Relaxed structures: Fm-3m Pt(111) on Fm-3m PbPo(111)

6 cells of Pt(111) on 2 of PbPo(111), with [1-21] along [1-10]; the film is strained by −2.7% and −2.7% in the plane and +3.8% along its normal. The learned potential PET-MAD placed the film on the substrate, for up to three pairs of terminations. DFT then relaxed up to 6 Å on each side of the interface, with the rest of the substrate held and the rest of the film rigid, and the same atoms of each slab alone.

The interface (12 Pb, 12 Po and 36 Pt atoms), relaxed in r2SCAN+rVV10:
60
Lattice="-2.3456 4.0626 0 -7.0367 -4.0626 0 0 0 50.4" pbc="T T F"
Pb -2.402 4.026 7.523
Po -2.377 -1.361 9.037
Po -7.033 -1.356 9.053
Pb -2.432 1.31 10.814
Pb -7.075 1.331 11.279
Po -4.691 0 12.965
Po 0 0 12.965
Pb -7.037 -1.354 14.88
Pb -2.346 -1.354 14.88
Po -4.691 -2.708 16.795
Po -2.346 1.354 16.795
Pb -4.691 0 18.71
Pb 0 0 18.71
Po -7.037 -1.354 20.625
Po -2.346 -1.354 20.625
Pb -4.691 -2.708 22.541
Pb -2.346 1.354 22.541
Po -4.691 0 24.456
Po 0 0 24.456
Pb -7.033 -1.251 26.291
Pb -2.294 -1.268 26.406
Po -2.193 1.29 28.261
Pb -5.133 0.249 28.72
Po -5.991 -3.209 28.86
Pt -4.42 2.119 30.91
Pt -2.087 0.748 30.995
Pt -4.379 -0.617 31.146
Pt -6.733 0.765 31.147
Pt -2.099 3.432 31.107
Pt -6.78 -1.937 31.19
Pt -2.729 -0.606 33.398
Pt -2.749 2.1 33.42
Pt -7.444 -3.324 33.507
Pt -5.087 -1.953 33.537
Pt -7.437 -0.619 33.518
Pt -5.097 0.762 33.467
Pt -8.162 -2.027 35.836
Pt -8.156 0.686 35.835
Pt -3.458 0.688 35.774
Pt -5.801 2.049 35.812
Pt -3.465 3.391 35.802
Pt -5.806 -0.659 35.852
Pt -6.535 -2.114 38.153
Pt -8.881 -0.76 38.153
Pt -4.19 -0.76 38.153
Pt -6.535 0.594 38.153
Pt -1.844 0.594 38.153
Pt -4.19 1.949 38.153
Pt -7.318 -3.472 40.494
Pt -4.973 -2.118 40.494
Pt -7.318 -0.764 40.494
Pt -2.627 -0.764 40.494
Pt -4.973 0.59 40.494
Pt -2.627 1.944 40.494
Pt -8.104 -2.117 42.878
Pt -5.758 -0.762 42.878
Pt -8.104 0.592 42.878
Pt -3.413 0.592 42.878
Pt -5.758 1.946 42.878
Pt -3.413 3.3 42.878

The slab of Fm-3m PbPo(111) alone (12 Pb and 12 Po atoms), relaxed in r2SCAN+rVV10:
24
Lattice="-2.3456 4.0626 0 -7.0367 -4.0626 0 0 0 35.84" pbc="T T F"
Pb -2.402 4.026 6.725
Po -2.377 -1.361 8.239
Po -7.033 -1.356 8.255
Pb -2.432 1.31 10.015
Pb -7.075 1.331 10.481
Po -4.691 0 12.167
Po 0 0 12.167
Pb -7.037 -1.354 14.082
Pb -2.346 -1.354 14.082
Po -4.691 -2.708 15.997
Po -2.346 1.354 15.997
Pb -4.691 0 17.912
Pb 0 0 17.912
Po -7.037 -1.354 19.827
Po -2.346 -1.354 19.827
Pb -4.691 -2.708 21.742
Pb -2.346 1.354 21.742
Po -4.691 0 23.658
Po 0 0 23.658
Pb -6.999 -1.333 25.371
Pb -2.296 -1.326 25.758
Po -4.762 -2.749 27.54
Po -2.288 1.388 27.512
Pb -4.602 0.051 28.941

The strained slab of Fm-3m Pt(111) alone (36 Pt atoms), relaxed in r2SCAN+rVV10:
36
Lattice="-2.3456 4.0626 0 -7.0367 -4.0626 0 0 0 25.6" pbc="T T F"
Pt -5.763 -3.239 6.906
Pt -8.108 -1.885 6.907
Pt -3.417 -1.885 6.906
Pt -5.763 -0.531 6.906
Pt -1.072 -0.531 6.907
Pt -3.417 0.824 6.907
Pt -6.754 -2.292 9.291
Pt -4.408 -0.938 9.29
Pt -6.754 0.416 9.29
Pt -2.063 0.416 9.291
Pt -4.408 1.77 9.291
Pt -2.063 3.125 9.291
Pt -5.508 -2.874 11.641
Pt -7.853 -1.52 11.641
Pt -3.162 -1.52 11.641
Pt -5.508 -0.166 11.641
Pt -0.817 -0.166 11.641
Pt -3.162 1.188 11.641
Pt -6.54 -2.002 14.008
Pt -8.886 -0.647 14.008
Pt -4.194 -0.647 14.008
Pt -6.54 0.707 14.008
Pt -1.849 0.707 14.008
Pt -4.194 2.061 14.008
Pt -7.323 -3.36 16.349
Pt -4.978 -2.006 16.349
Pt -7.323 -0.651 16.349
Pt -2.632 -0.652 16.349
Pt -4.978 0.703 16.349
Pt -2.632 2.057 16.349
Pt -8.108 -2.004 18.733
Pt -5.763 -0.65 18.733
Pt -8.108 0.704 18.733
Pt -3.417 0.704 18.733
Pt -5.763 2.058 18.733
Pt -3.417 3.413 18.733
